Relaxed structures: BiTeI on SiH

In the stack, the two sheets are strained by up to about 3% to share a cell.

The stack (Bi3H8I3Si8Te3), relaxed in r2SCAN+rVV10:
25
Lattice="7.6291 0 0 -3.8145 6.607 0 0 0 24.3951" pbc="T T F"
H 3.813 0.001 6.993
H -1.908 3.303 6.992
H 1.909 3.304 6.992
H -3.814 6.606 6.991
Si 3.813 0.001 8.484
Si -1.907 3.303 8.484
Si 1.909 3.305 8.483
Si -3.815 6.606 8.483
Si 0.002 2.202 9.222
Si 3.815 2.203 9.23
Si -1.908 5.505 9.227
Si 1.906 5.507 9.225
H 0.006 2.201 10.713
H 3.815 2.203 10.723
H -1.91 5.502 10.72
H 1.903 5.51 10.717
I 2.857 0.174 13.62
I -0.971 2.374 13.63
I 2.858 4.568 13.623
Bi 0.31 0.17 15.686
Bi 4.125 2.373 15.68
Bi 0.31 4.575 15.685
Te 5.397 0.169 17.376
Te 1.579 2.372 17.376
Te -2.232 4.576 17.375
